Relaxed structures: MoO3 on HgI2

In the stack, the two sheets are strained by up to about 3% to share a cell.

The stack (Hg8I16Mo22O66), relaxed in r2SCAN+rVV10:
112
Lattice="8.6411 0 0 4.3581 17.8365 0 0 0 27.0459" pbc="T T F"
I 2.16 0.001 7.002
I 6.482 0 7.001
I 2.17 4.459 6.999
I 6.489 4.459 7
I 2.18 8.918 7.002
I 6.498 8.919 7.001
I 6.507 13.377 7
I 10.832 13.376 7
Hg -0.001 0 8.828
Hg 4.322 0 8.824
Hg 4.33 4.459 8.826
Hg 8.651 4.46 8.822
Hg 4.34 8.918 8.83
Hg 8.66 8.918 8.822
Hg 4.349 13.378 8.829
Hg 8.669 13.377 8.819
I 4.322 2.24 10.569
I 8.639 2.224 10.569
I 4.34 6.694 10.574
I 8.66 6.678 10.559
I 4.342 11.149 10.58
I 8.657 11.151 10.558
I 4.355 15.601 10.577
I 8.683 15.609 10.556
O 4.901 1.028 13.745
O 1.377 2.666 13.746
O 6.476 4.285 13.736
O 2.938 5.897 13.742
O 8.052 7.54 13.748
O 4.521 9.145 13.738
O 6.1 12.396 13.737
O 11.208 14.009 13.737
O 12.787 17.266 13.74
O 9.643 10.761 13.752
O 7.67 15.632 13.75
Mo 4.768 1.102 15.411
Mo 1.236 2.725 15.412
Mo 6.345 4.346 15.403
Mo 2.812 5.968 15.409
Mo 7.921 7.59 15.415
Mo 4.392 9.21 15.405
Mo 9.501 10.832 15.417
Mo 5.969 12.453 15.404
Mo 11.08 14.075 15.404
Mo 7.544 15.697 15.416
Mo 12.657 17.319 15.407
O 6.717 0.207 15.647
O 3.186 1.828 15.645
O 8.293 3.45 15.643
O 4.763 5.07 15.643
O 9.871 6.693 15.646
O 6.338 8.314 15.649
O 2.811 9.933 15.647
O 7.917 11.558 15.643
O 4.388 13.179 15.643
O 9.498 14.8 15.644
O 5.962 16.423 15.649
O 0.721 0.971 15.986
O 5.831 2.593 15.982
O 2.298 4.215 15.987
O 7.408 5.835 15.985
O 3.877 7.457 15.983
O 8.986 9.079 15.99
O 5.454 10.701 15.982
O 10.566 12.323 15.986
O 7.032 13.942 15.986
O 12.142 15.565 15.982
O 8.611 17.186 15.989
O 5.006 0.991 17.823
O 1.475 2.613 17.823
O 6.585 4.234 17.825
O 3.054 5.856 17.823
O 8.162 7.477 17.824
O 4.631 9.099 17.823
O 9.742 10.72 17.822
O 6.209 12.341 17.825
O 11.32 13.963 17.825
O 7.786 15.584 17.825
O 4.255 17.206 17.824
O 2.544 0.133 18.162
O 7.654 1.754 18.161
O 4.123 3.377 18.163
O 9.233 4.999 18.163
O 5.701 6.62 18.162
O 2.169 8.241 18.163
O 7.279 9.864 18.162
O 3.747 11.484 18.162
O 8.857 13.106 18.162
O 5.325 14.727 18.163
O 10.433 16.348 18.162
Mo 0.963 0.858 18.401
Mo 6.073 2.48 18.402
Mo 2.542 4.101 18.401
Mo 7.651 5.722 18.402
Mo 4.12 7.344 18.401
Mo 9.229 8.965 18.402
Mo 5.697 10.587 18.401
Mo 10.808 12.209 18.401
Mo 7.275 13.829 18.402
Mo 12.385 15.452 18.402
Mo 8.852 17.073 18.402
O 0.833 0.922 20.065
O 5.943 2.543 20.066
O 2.41 4.164 20.066
O 7.521 5.787 20.066
O 3.988 7.406 20.065
O 9.098 9.029 20.066
O 5.565 10.649 20.066
O 10.675 12.271 20.066
O 7.145 13.892 20.066
O 12.253 15.515 20.066
O 8.721 17.137 20.066
